Relaxed structures: Pm-3m YB6(110) on P63mc CdS(11-20)

6 cells of YB6(110) on 3 of CdS(11-20), with [1-11] along [1-100]; the film is strained by +1.6% and +1.3% in the plane and −1.0% along its normal. The learned potential PET-MAD placed the film on the substrate, for up to three pairs of terminations. DFT then relaxed up to 6 Å on each side of the interface, with the rest of the substrate held and the rest of the film rigid, and the same atoms of each slab alone.

The interface (144 B, 54 Cd, 54 S and 24 Y atoms), relaxed in r2SCAN+rVV10:
276
Lattice="0 7.1867 0 -20.2823 0 0 0 0 43.2" pbc="T T F"
S -19.54 2.268 7.165
S -12.779 2.268 7.165
S -6.018 2.268 7.165
S -16.159 4.918 7.169
S -9.399 4.918 7.169
S -2.638 4.918 7.169
Cd -17.235 2.802 7.784
Cd -10.474 2.802 7.784
Cd -3.713 2.802 7.784
Cd -13.854 4.382 7.783
Cd -7.093 4.382 7.783
Cd -0.332 4.382 7.783
Cd -13.53 1.165 9.287
Cd -6.769 1.165 9.287
Cd -0.008 1.165 9.287
Cd -16.911 6.02 9.29
Cd -10.15 6.02 9.29
Cd -3.39 6.02 9.29
S -16.096 1.238 9.387
S -9.335 1.238 9.387
S -2.574 1.238 9.387
S -19.477 5.948 9.386
S -12.716 5.948 9.386
S -5.955 5.948 9.386
S -19.473 2.373 11.408
S -12.713 2.373 11.408
S -5.952 2.373 11.408
S -16.093 4.813 11.409
S -9.332 4.813 11.409
S -2.571 4.813 11.409
Cd -16.926 2.417 11.48
Cd -10.165 2.417 11.48
Cd -3.404 2.417 11.48
Cd -13.544 4.767 11.48
Cd -6.784 4.767 11.48
Cd -0.023 4.767 11.48
Cd -20.28 1.198 13.505
S -16.059 1.198 13.505
Cd -13.519 1.198 13.505
S -9.299 1.198 13.505
Cd -6.758 1.198 13.505
S -2.538 1.198 13.505
S -19.44 5.989 13.505
Cd -16.899 5.989 13.505
S -12.679 5.989 13.505
Cd -10.138 5.989 13.505
S -5.918 5.989 13.505
Cd -3.378 5.989 13.505
S -19.44 2.396 15.58
Cd -16.899 2.396 15.58
S -12.679 2.396 15.58
Cd -10.138 2.396 15.58
S -5.918 2.396 15.58
Cd -3.378 2.396 15.58
Cd -20.28 4.791 15.58
S -16.059 4.791 15.58
Cd -13.519 4.791 15.58
S -9.299 4.791 15.58
Cd -6.758 4.791 15.58
S -2.538 4.791 15.58
Cd -20.28 1.198 17.655
S -16.059 1.198 17.655
Cd -13.519 1.198 17.655
S -9.299 1.198 17.655
Cd -6.758 1.198 17.655
S -2.538 1.198 17.655
S -19.44 5.989 17.655
Cd -16.899 5.989 17.655
S -12.679 5.989 17.655
Cd -10.138 5.989 17.655
S -5.918 5.989 17.655
Cd -3.378 5.989 17.655
S -16.016 4.625 19.638
S -12.636 2.288 19.741
S -19.432 2.373 19.734
Cd -10.085 2.427 19.74
S -5.947 2.52 19.675
Cd -3.423 2.499 19.683
Cd -13.468 4.673 19.668
Cd -20.251 4.773 19.73
S -9.315 4.842 19.717
Cd -16.903 2.267 19.766
Cd -6.787 4.907 19.795
S -2.511 4.884 19.77
S -16.063 0.786 21.629
Cd -3.498 6.311 21.599
Cd -20.245 1.028 21.708
Cd -13.531 0.981 21.721
S -5.959 6.37 21.718
S -2.439 1.425 21.787
Cd -16.806 5.547 21.836
S -12.6 5.791 21.773
S -19.357 5.879 21.848
Cd -10.042 6.126 21.808
S -9.32 1.357 21.911
Cd -6.785 1.589 21.926
S -5.385 3.003 23.478
S -8.78 4.796 23.483
Cd -16.934 1.553 23.837
S -19.439 2.321 23.767
Cd -13.557 4.69 23.794
Cd -0.078 4.702 23.843
S -12.931 2.039 23.881
Cd -10.271 2.687 23.862
Cd -2.879 2.753 23.906
S -16.332 4.149 23.896
S -2.471 5.518 23.861
Cd -6.228 5.415 24.053
B -19.711 2.027 25.673
B -2.67 4.769 25.767
B -0.692 2.987 25.905
B -7.437 0.73 25.998
B -17.49 0.788 25.993
Y -18.082 5.363 26.028
B -6.14 7.055 25.97
B -16.159 7.162 26.03
Y -1.741 0.146 26.084
Y -5.383 2.435 26.095
Y -14.926 2.981 26.113
B -12.841 4.79 26.058
Y -8.704 4.966 26.148
B -14.06 5.735 26.118
B -3.943 5.667 26.101
Y -11.871 0.575 26.155
B -9.568 2.25 26.156
B -10.778 3.196 26.231
B -2.302 3.146 26.276
B -1.063 4.558 26.398
B -19.103 0.691 26.472
B -8.995 0.731 26.526
B -5.563 5.557 26.511
B -4.563 7.102 26.508
B -14.617 0.024 26.596
B -18.134 2.19 26.617
B -7.949 2.217 26.553
B -11.279 4.733 26.601
B -12.351 3.329 26.71
B -15.621 5.726 26.688
B -2.905 2.277 27.643
B -17.408 3.214 27.732
B -6.275 4.639 27.732
B -0.491 5.49 27.711
B -19.778 6.996 27.71
B -3.919 0.821 27.76
B -13.981 0.927 27.815
B -7.304 3.175 27.797
B -16.334 4.712 27.823
B -10.67 5.66 27.83
B -9.629 7.063 27.805
B -12.987 2.382 27.903
Y -20.029 2.7 28.518
Y -6.911 0.246 28.641
Y -16.759 0.491 28.558
B -2.361 0.833 28.591
B -4.387 2.277 28.639
B -17.901 4.66 28.643
Y -13.397 5.221 28.625
B -19.267 5.59 28.619
B -1.027 7 28.587
B -12.48 0.892 28.729
B -14.518 2.315 28.735
B -15.883 3.239 28.672
B -5.758 3.217 28.668
B -7.793 4.646 28.671
B -9.144 5.616 28.716
B -11.14 7.104 28.712
Y -10.169 2.748 28.766
Y -3.516 5.087 28.811
B -2.834 2.299 29.435
B -3.853 0.858 29.502
B -17.407 3.234 29.513
B -7.252 3.237 29.548
B -6.253 4.667 29.5
B -0.511 5.579 29.473
B -19.797 7.016 29.477
B -14.014 0.858 29.564
B -13.036 2.269 29.627
B -16.428 4.649 29.557
B -10.648 5.66 29.576
B -9.625 7.06 29.56
B -19.112 0.82 30.626
B -18.101 2.255 30.631
B -2.188 3.236 30.629
B -1.18 4.659 30.646
B -5.572 5.642 30.634
B -14.713 7.048 30.648
B -4.551 7.085 30.646
B -8.946 0.848 30.66
B -7.942 2.275 30.659
B -12.335 3.246 30.684
B -11.333 4.673 30.666
B -15.725 5.626 30.658
B -17.577 0.838 31.519
B -7.436 0.838 31.519
B -19.609 2.274 31.519
B -9.468 2.274 31.519
B -10.816 3.233 31.519
B -0.675 3.233 31.519
B -12.848 4.67 31.519
B -2.707 4.67 31.519
B -14.197 5.629 31.519
B -4.055 5.629 31.519
B -16.229 7.066 31.519
B -6.087 7.066 31.519
Y -11.817 0.403 31.699
Y -1.676 0.403 31.699
Y -15.197 2.798 31.699
Y -5.056 2.798 31.699
Y -18.578 5.194 31.699
Y -8.436 5.194 31.699
B -19.096 0.847 32.386
B -8.955 0.847 32.386
B -18.089 2.271 32.381
B -7.948 2.271 32.381
B -12.336 3.242 32.386
B -2.195 3.242 32.386
B -11.329 4.666 32.381
B -1.187 4.666 32.381
B -15.716 5.638 32.386
B -5.575 5.638 32.386
B -14.709 7.062 32.381
B -4.568 7.062 32.381
B -14.021 0.854 33.493
B -3.88 0.854 33.493
B -13.024 2.266 33.498
B -2.883 2.266 33.498
B -17.402 3.25 33.493
B -7.261 3.25 33.493
B -16.405 4.661 33.498
B -6.263 4.661 33.498
B -10.641 5.645 33.493
B -0.5 5.645 33.493
B -19.785 7.057 33.498
B -9.644 7.057 33.498
B -12.51 0.841 34.363
B -2.369 0.841 34.363
B -14.537 2.274 34.365
B -4.396 2.274 34.365
B -15.89 3.236 34.363
B -5.749 3.236 34.363
B -17.918 4.67 34.365
B -7.776 4.67 34.365
B -19.271 5.632 34.363
B -9.13 5.632 34.363
B -11.157 7.065 34.365
B -1.016 7.065 34.365
Y -16.906 0.371 34.55
Y -6.765 0.371 34.55
Y -10.145 2.767 34.55
Y -0.004 2.767 34.55
Y -13.526 5.162 34.55
Y -3.385 5.162 34.55
B -14.016 0.864 35.279
B -3.875 0.864 35.279
B -13.034 2.251 35.28
B -2.893 2.251 35.28
B -17.396 3.26 35.279
B -7.255 3.26 35.279
B -16.415 4.646 35.28
B -6.274 4.646 35.28
B -10.635 5.655 35.279
B -0.494 5.655 35.279
B -19.795 7.042 35.28
B -9.654 7.042 35.28
B -19.02 0.959 36.116
B -8.879 0.959 36.116
B -18.174 2.16 36.116
B -8.033 2.16 36.116
B -12.259 3.354 36.116
B -2.118 3.354 36.116
B -11.413 4.556 36.116
B -1.272 4.556 36.116
B -15.639 5.75 36.116
B -5.498 5.75 36.116
B -14.794 6.952 36.116
B -4.653 6.952 36.116

The strained slab of Pm-3m YB6(110) alone (144 B and 24 Y atoms), relaxed in r2SCAN+rVV10:
168
Lattice="0 7.1867 0 -20.2823 0 0 0 0 24" pbc="T T F"
B -19.705 2.384 6.851
B -9.563 2.382 6.856
B -10.841 3.266 6.924
B -0.703 3.266 6.921
B -12.848 4.826 6.922
B -2.706 4.823 6.922
B -14.12 5.719 6.859
B -3.978 5.716 6.857
B -16.285 0.015 7.022
B -6.143 0.012 7.022
B -17.533 0.915 7.023
B -7.39 0.912 7.021
Y -11.834 0.471 7.126
Y -1.694 0.469 7.126
Y -15.303 2.745 7.125
Y -5.159 2.749 7.126
Y -18.487 5.397 7.122
Y -8.35 5.39 7.122
B -14.66 0.007 7.39
B -4.517 0.003 7.39
B -19.159 0.914 7.386
B -9.015 0.911 7.386
B -18.116 2.439 7.382
B -7.973 2.435 7.384
B -15.71 5.677 7.387
B -5.568 5.673 7.386
B -12.405 3.311 7.462
B -2.263 3.308 7.465
B -11.283 4.786 7.465
B -1.142 4.785 7.468
B -19.78 0.021 8.688
B -9.638 0.02 8.688
B -14.04 0.897 8.69
B -3.899 0.895 8.69
B -13.039 2.39 8.704
B -2.898 2.388 8.705
B -17.463 3.334 8.671
B -7.322 3.331 8.672
B -16.359 4.777 8.676
B -6.218 4.775 8.676
B -10.644 5.714 8.699
B -0.502 5.714 8.7
B -12.518 0.94 9.604
B -2.378 0.939 9.605
B -14.565 2.344 9.606
B -4.424 2.342 9.606
Y -20.243 2.919 9.559
Y -10.106 2.915 9.561
B -15.919 3.312 9.591
B -5.777 3.31 9.592
B -17.904 4.795 9.592
B -7.763 4.794 9.591
Y -13.564 5.194 9.565
Y -3.417 5.196 9.566
B -19.257 5.761 9.604
B -9.117 5.76 9.603
B -11.16 7.166 9.602
B -1.019 7.166 9.602
Y -16.901 0.447 9.679
Y -6.762 0.45 9.677
B -14.042 0.916 10.439
B -3.901 0.915 10.439
B -13.038 2.368 10.448
B -2.897 2.367 10.449
B -17.437 3.34 10.429
B -7.295 3.34 10.43
B -16.389 4.76 10.435
B -6.248 4.76 10.434
B -10.647 5.734 10.444
B -0.505 5.735 10.445
B -19.781 7.185 10.439
B -9.639 7.185 10.439
B -19.107 0.95 11.571
B -8.966 0.95 11.571
B -18.102 2.382 11.571
B -7.961 2.382 11.571
B -12.351 3.337 11.569
B -2.21 3.337 11.569
B -11.332 4.766 11.568
B -1.19 4.766 11.568
B -15.722 5.719 11.573
B -5.582 5.719 11.573
B -14.715 7.151 11.57
B -4.574 7.151 11.571
B -17.585 0.938 12.438
B -7.444 0.938 12.438
B -19.617 2.375 12.438
B -9.476 2.375 12.438
B -10.824 3.333 12.438
B -0.683 3.333 12.438
B -12.856 4.77 12.438
B -2.715 4.77 12.438
B -14.205 5.729 12.438
B -4.064 5.729 12.438
B -16.237 7.166 12.438
B -6.096 7.166 12.438
Y -11.825 0.503 12.618
Y -1.684 0.503 12.618
Y -15.205 2.898 12.618
Y -5.064 2.898 12.618
Y -18.586 5.294 12.618
Y -8.445 5.294 12.618
B -19.105 0.947 13.305
B -8.963 0.947 13.305
B -18.098 2.371 13.3
B -7.956 2.371 13.3
B -12.344 3.342 13.305
B -2.203 3.342 13.305
B -11.337 4.766 13.3
B -1.196 4.766 13.3
B -15.724 5.738 13.305
B -5.583 5.738 13.305
B -14.717 7.162 13.3
B -4.576 7.162 13.3
B -14.03 0.954 14.412
B -3.888 0.954 14.412
B -13.033 2.366 14.417
B -2.891 2.366 14.417
B -17.41 3.35 14.412
B -7.269 3.35 14.412
B -16.413 4.761 14.417
B -6.272 4.761 14.417
B -10.649 5.745 14.412
B -0.508 5.745 14.412
B -19.793 7.157 14.417
B -9.652 7.157 14.417
B -12.518 0.941 15.282
B -2.377 0.941 15.282
B -14.545 2.374 15.284
B -4.404 2.374 15.284
B -15.899 3.337 15.282
B -5.757 3.337 15.282
B -17.926 4.77 15.284
B -7.785 4.77 15.284
B -19.279 5.732 15.282
B -9.138 5.732 15.282
B -11.165 7.165 15.284
B -1.024 7.165 15.284
Y -16.914 0.471 15.469
Y -6.773 0.471 15.469
Y -10.154 2.867 15.469
Y -0.013 2.867 15.469
Y -13.534 5.263 15.469
Y -3.393 5.263 15.469
B -14.024 0.964 16.198
B -3.883 0.964 16.198
B -13.043 2.351 16.199
B -2.902 2.351 16.199
B -17.404 3.36 16.198
B -7.263 3.36 16.198
B -16.423 4.747 16.199
B -6.282 4.747 16.199
B -10.644 5.755 16.198
B -0.502 5.755 16.198
B -19.804 7.142 16.199
B -9.662 7.142 16.199
B -19.028 1.059 17.035
B -8.887 1.059 17.035
B -18.182 2.26 17.035
B -8.041 2.26 17.035
B -12.267 3.455 17.035
B -2.126 3.455 17.035
B -11.422 4.656 17.035
B -1.281 4.656 17.035
B -15.648 5.85 17.035
B -5.506 5.85 17.035
B -14.802 7.052 17.035
B -4.661 7.052 17.035

The interface (144 B, 54 Cd, 54 S and 24 Y atoms), relaxed in r2SCAN+rVV10:
276
Lattice="0 7.1867 0 -20.2823 0 0 0 0 43.2" pbc="T T F"
S -19.54 2.268 7.374
S -12.779 2.268 7.374
S -6.018 2.268 7.374
S -16.159 4.918 7.379
S -9.399 4.918 7.379
S -2.638 4.918 7.379
Cd -17.235 2.802 7.993
Cd -10.474 2.802 7.993
Cd -3.713 2.802 7.993
Cd -13.854 4.382 7.993
Cd -7.093 4.382 7.993
Cd -0.332 4.382 7.993
Cd -13.53 1.165 9.496
Cd -6.769 1.165 9.496
Cd -0.008 1.165 9.496
Cd -16.911 6.02 9.499
Cd -10.15 6.02 9.499
Cd -3.39 6.02 9.499
S -16.096 1.238 9.596
S -9.335 1.238 9.596
S -2.574 1.238 9.596
S -19.477 5.948 9.596
S -12.716 5.948 9.596
S -5.955 5.948 9.596
S -19.473 2.373 11.617
S -12.713 2.373 11.617
S -5.952 2.373 11.617
S -16.093 4.813 11.619
S -9.332 4.813 11.619
S -2.571 4.813 11.619
Cd -16.926 2.417 11.689
Cd -10.165 2.417 11.689
Cd -3.404 2.417 11.689
Cd -13.544 4.767 11.689
Cd -6.784 4.767 11.689
Cd -0.023 4.767 11.689
Cd -20.28 1.198 13.715
S -16.059 1.198 13.715
Cd -13.519 1.198 13.715
S -9.299 1.198 13.715
Cd -6.758 1.198 13.715
S -2.538 1.198 13.715
S -19.44 5.989 13.715
Cd -16.899 5.989 13.715
S -12.679 5.989 13.715
Cd -10.138 5.989 13.715
S -5.918 5.989 13.715
Cd -3.378 5.989 13.715
S -19.44 2.396 15.789
Cd -16.899 2.396 15.789
S -12.679 2.396 15.789
Cd -10.138 2.396 15.789
S -5.918 2.396 15.789
Cd -3.378 2.396 15.789
Cd -20.28 4.791 15.789
S -16.059 4.791 15.789
Cd -13.519 4.791 15.789
S -9.299 4.791 15.789
Cd -6.758 4.791 15.789
S -2.538 4.791 15.789
Cd -20.28 1.198 17.864
S -16.059 1.198 17.864
Cd -13.519 1.198 17.864
S -9.299 1.198 17.864
Cd -6.758 1.198 17.864
S -2.538 1.198 17.864
S -19.44 5.989 17.864
Cd -16.899 5.989 17.864
S -12.679 5.989 17.864
Cd -10.138 5.989 17.864
S -5.918 5.989 17.864
Cd -3.378 5.989 17.864
Cd -10.23 2.449 19.858
S -12.735 2.527 19.868
S -5.806 2.472 19.85
Cd -20.229 4.733 19.945
S -2.498 4.693 19.891
S -9.262 4.769 19.876
Cd -6.742 4.818 19.944
S -19.462 2.29 20.01
Cd -3.272 2.289 20.008
Cd -16.903 2.388 19.966
S -16.132 4.81 19.955
Cd -13.606 4.893 19.966
S -9.241 1.183 21.776
Cd -6.761 1.31 21.835
Cd -10.202 6.054 21.799
S -12.677 6.257 21.886
S -2.57 0.826 21.977
Cd -0.042 0.913 21.983
Cd -13.495 1.445 22.026
Cd -3.469 5.672 22.036
S -5.978 6.098 21.991
S -16.014 1.288 22.078
S -19.368 5.766 22.136
Cd -16.797 6.058 22.076
S -2.771 3.834 23.63
S -12.114 2.745 23.747
S -19.016 2.173 23.846
Cd -9.64 2.401 23.944
S -6.357 2.829 23.883
S -15.535 4.852 23.897
Cd -4.003 1.619 23.962
Cd -0.029 4.323 23.993
S -9.542 5.04 24.009
Cd -7.014 5.461 24.215
Cd -13.03 5.719 24.311
Cd -15.814 2.168 24.495
B -7.431 2.485 25.384
B -12.004 3.727 25.395
B -2.231 4.019 25.422
B -10.898 4.986 25.423
B -15.438 6.047 25.419
B -14.632 0.238 25.643
B -18.931 1.476 25.605
B -8.496 1.376 25.721
B -4.458 0.267 25.769
B -17.881 2.605 25.802
B -1.184 5.112 25.83
B -5.328 6.256 25.776
B -19.64 0.382 26.573
B -9.413 0.367 26.611
B -13.882 1.383 26.572
B -3.669 1.424 26.597
B -12.853 2.89 26.604
B -2.709 2.879 26.58
B -7.125 3.662 26.614
B -17.225 3.822 26.636
B -6.154 5.109 26.581
B -16.211 5.219 26.64
B -10.469 6.13 26.595
B -0.379 6.187 26.679
B -10.985 0.419 27.422
Y -16.639 0.741 27.388
B -12.335 1.406 27.43
B -0.829 0.476 27.515
Y -6.582 0.77 27.548
B -2.157 1.46 27.469
B -14.372 2.838 27.468
B -4.219 2.836 27.484
B -5.607 3.723 27.491
B -15.705 3.819 27.51
B -7.666 5.121 27.496
B -17.743 5.257 27.498
Y -3.148 5.803 27.502
Y -13.424 5.885 27.514
B -8.98 6.129 27.532
B -19.098 6.209 27.5
Y -19.918 3.299 27.591
Y -10.215 3.377 27.595
B -2.692 2.871 28.343
B -9.483 0.388 28.375
B -19.588 0.457 28.361
B -13.843 1.419 28.36
B -3.674 1.437 28.372
B -12.855 2.833 28.356
B -7.121 3.723 28.362
B -17.229 3.821 28.387
B -16.235 5.239 28.389
B -6.133 5.158 28.352
B -10.522 6.185 28.354
B -0.324 6.246 28.422
B -14.53 0.442 29.496
B -4.389 0.429 29.48
B -18.908 1.42 29.484
B -8.814 1.379 29.507
B -17.907 2.844 29.513
B -7.798 2.79 29.5
B -12.189 3.794 29.5
B -2.014 3.823 29.484
B -11.188 5.228 29.497
B -1.007 5.247 29.522
B -15.547 6.207 29.5
B -5.418 6.175 29.473
B -16.056 0.445 30.368
B -5.923 0.428 30.356
Y -11.686 0.936 30.396
Y -1.524 0.959 30.398
B -17.405 1.4 30.374
B -7.28 1.379 30.372
B -19.437 2.839 30.37
B -9.307 2.826 30.368
Y -15.031 3.313 30.369
Y -4.909 3.32 30.41
B -10.657 3.788 30.368
B -0.505 3.794 30.375
B -12.689 5.224 30.373
B -2.537 5.232 30.367
Y -8.325 5.723 30.424
Y -18.459 5.769 30.397
B -14.03 6.186 30.38
B -3.892 6.179 30.367
B -14.546 0.43 31.238
B -4.405 0.43 31.238
B -18.934 1.396 31.236
B -8.792 1.396 31.236
B -17.926 2.826 31.238
B -7.785 2.826 31.238
B -12.173 3.791 31.236
B -2.032 3.791 31.236
B -11.166 5.221 31.238
B -1.024 5.221 31.238
B -15.553 6.187 31.236
B -5.412 6.187 31.236
B -19.632 0.448 32.359
B -9.491 0.448 32.359
B -13.885 1.403 32.358
B -3.744 1.403 32.358
B -12.872 2.844 32.359
B -2.731 2.844 32.359
B -17.266 3.799 32.358
B -7.125 3.799 32.358
B -16.252 5.24 32.359
B -6.111 5.24 32.359
B -10.505 6.194 32.358
B -0.364 6.194 32.358
B -11.021 0.453 33.179
B -0.88 0.453 33.179
Y -16.569 0.912 33.223
Y -6.427 0.912 33.223
B -12.371 1.412 33.188
B -2.23 1.412 33.188
B -14.402 2.848 33.179
B -4.26 2.848 33.179
Y -19.949 3.308 33.223
Y -9.808 3.308 33.223
B -15.751 3.807 33.188
B -5.61 3.807 33.188
B -17.782 5.244 33.179
B -7.641 5.244 33.179
Y -13.188 5.703 33.223
Y -3.047 5.703 33.223
B -19.132 6.203 33.188
B -8.991 6.203 33.188
B -19.64 0.461 34.104
B -9.498 0.461 34.104
B -13.907 1.402 34.112
B -3.765 1.402 34.112
B -12.879 2.857 34.104
B -2.738 2.857 34.104
B -17.287 3.798 34.112
B -7.146 3.798 34.112
B -16.259 5.252 34.104
B -6.118 5.252 34.104
B -10.526 6.193 34.112
B -0.385 6.193 34.112
B -14.574 0.485 35.337
B -4.433 0.485 35.337
B -19.008 1.39 35.347
B -8.867 1.39 35.347
B -17.955 2.881 35.337
B -7.813 2.881 35.337
B -12.247 3.785 35.347
B -2.106 3.785 35.347
B -11.194 5.276 35.337
B -1.053 5.276 35.337
B -15.627 6.181 35.347
B -5.486 6.181 35.347
Y -11.678 0.979 35.62
Y -1.537 0.979 35.62
Y -15.059 3.374 35.62
Y -4.917 3.374 35.62
Y -18.439 5.77 35.62
Y -8.298 5.77 35.62
B -17.406 1.385 35.836
B -7.265 1.385 35.836
B -10.645 3.781 35.836
B -0.504 3.781 35.836
B -14.026 6.176 35.836
B -3.885 6.176 35.836
B -16.166 0.486 35.856
B -6.025 0.486 35.856
B -19.546 2.882 35.856
B -9.405 2.882 35.856
B -12.786 5.278 35.856
B -2.644 5.278 35.856

The strained slab of Pm-3m YB6(110) alone (144 B and 24 Y atoms), relaxed in r2SCAN+rVV10:
168
Lattice="0 7.1867 0 -20.2823 0 0 0 0 24" pbc="T T F"
B -14.681 0.285 6.914
B -4.54 0.285 6.914
B -18.927 1.47 6.913
B -8.786 1.47 6.914
B -18.062 2.681 6.914
B -7.92 2.681 6.914
B -12.166 3.865 6.913
B -2.025 3.865 6.913
B -11.301 5.076 6.914
B -1.16 5.076 6.914
B -15.546 6.261 6.913
B -5.405 6.261 6.913
B -19.688 0.383 7.784
B -9.547 0.383 7.784
B -13.916 1.369 7.784
B -3.775 1.369 7.785
B -12.927 2.779 7.784
B -2.786 2.779 7.784
B -17.297 3.764 7.784
B -7.155 3.764 7.785
B -16.308 5.174 7.784
B -6.166 5.174 7.784
B -10.536 6.16 7.785
B -0.395 6.16 7.785
Y -16.802 0.882 8.487
Y -6.661 0.882 8.487
Y -20.183 3.277 8.487
Y -10.041 3.277 8.487
Y -13.422 5.673 8.487
Y -3.281 5.673 8.487
B -11.055 0.396 8.693
B -0.913 0.396 8.693
B -12.406 1.355 8.689
B -2.265 1.355 8.688
B -14.435 2.792 8.693
B -4.294 2.792 8.693
B -15.787 3.751 8.689
B -5.645 3.751 8.689
B -17.815 5.187 8.693
B -7.674 5.187 8.693
B -19.167 6.146 8.689
B -9.026 6.146 8.689
B -19.675 0.391 9.551
B -9.534 0.391 9.551
B -13.924 1.358 9.551
B -3.783 1.358 9.551
B -12.914 2.787 9.551
B -2.773 2.786 9.551
B -17.305 3.754 9.551
B -7.163 3.754 9.551
B -16.295 5.182 9.551
B -6.154 5.182 9.551
B -10.544 6.15 9.551
B -0.403 6.149 9.551
B -14.601 0.383 10.683
B -4.46 0.382 10.683
B -18.989 1.358 10.684
B -8.848 1.358 10.684
B -17.981 2.778 10.683
B -7.84 2.778 10.683
B -12.228 3.754 10.684
B -2.087 3.754 10.683
B -11.22 5.174 10.683
B -1.079 5.173 10.683
B -15.609 6.15 10.684
B -5.468 6.149 10.684
Y -11.75 0.877 11.529
Y -1.609 0.877 11.529
Y -15.131 3.272 11.529
Y -4.989 3.272 11.529
Y -18.511 5.668 11.529
Y -8.37 5.668 11.529
B -16.116 0.391 11.552
B -5.975 0.391 11.552
B -17.47 1.347 11.559
B -7.329 1.347 11.559
B -19.497 2.786 11.552
B -9.356 2.786 11.552
B -10.709 3.743 11.559
B -0.568 3.743 11.559
B -12.736 5.182 11.552
B -2.595 5.182 11.552
B -14.09 6.139 11.559
B -3.948 6.138 11.559
B -14.602 0.384 12.422
B -4.461 0.384 12.422
B -18.99 1.35 12.421
B -8.849 1.35 12.421
B -17.983 2.78 12.422
B -7.842 2.78 12.422
B -12.229 3.745 12.421
B -2.088 3.745 12.421
B -11.222 5.175 12.422
B -1.081 5.175 12.422
B -15.61 6.141 12.421
B -5.468 6.141 12.421
B -19.689 0.402 13.543
B -9.548 0.402 13.543
B -13.942 1.357 13.542
B -3.8 1.357 13.542
B -12.928 2.798 13.543
B -2.787 2.798 13.543
B -17.322 3.753 13.542
B -7.181 3.753 13.542
B -16.308 5.193 13.543
B -6.167 5.193 13.543
B -10.561 6.148 13.542
B -0.42 6.148 13.542
B -11.078 0.407 14.363
B -0.936 0.407 14.363
Y -16.625 0.866 14.408
Y -6.484 0.866 14.408
B -12.427 1.365 14.372
B -2.286 1.365 14.372
B -14.458 2.802 14.363
B -4.317 2.802 14.363
Y -20.005 3.261 14.408
Y -9.864 3.261 14.408
B -15.808 3.761 14.372
B -5.667 3.761 14.372
B -17.838 5.198 14.363
B -7.697 5.198 14.363
Y -13.245 5.657 14.408
Y -3.103 5.657 14.408
B -19.188 6.157 14.372
B -9.047 6.157 14.372
B -19.696 0.415 15.289
B -9.555 0.415 15.289
B -13.963 1.356 15.296
B -3.822 1.356 15.296
B -12.935 2.81 15.289
B -2.794 2.81 15.289
B -17.343 3.752 15.296
B -7.202 3.752 15.296
B -16.316 5.206 15.289
B -6.174 5.206 15.289
B -10.583 6.147 15.296
B -0.441 6.147 15.296
B -14.631 0.439 16.521
B -4.489 0.439 16.521
B -19.064 1.343 16.531
B -8.923 1.343 16.531
B -18.011 2.834 16.521
B -7.87 2.834 16.521
B -12.303 3.739 16.531
B -2.162 3.739 16.531
B -11.25 5.23 16.521
B -1.109 5.23 16.521
B -15.684 6.135 16.531
B -5.543 6.135 16.531
Y -11.735 0.933 16.804
Y -1.593 0.933 16.804
Y -15.115 3.328 16.804
Y -4.974 3.328 16.804
Y -18.495 5.724 16.804
Y -8.354 5.724 16.804
B -16.222 0.44 17.04
B -6.081 0.44 17.04
B -17.462 1.339 17.02
B -7.321 1.339 17.02
B -19.603 2.836 17.04
B -9.461 2.836 17.04
B -10.702 3.735 17.02
B -0.561 3.735 17.02
B -12.842 5.231 17.04
B -2.701 5.231 17.04
B -14.082 6.13 17.02
B -3.941 6.13 17.02
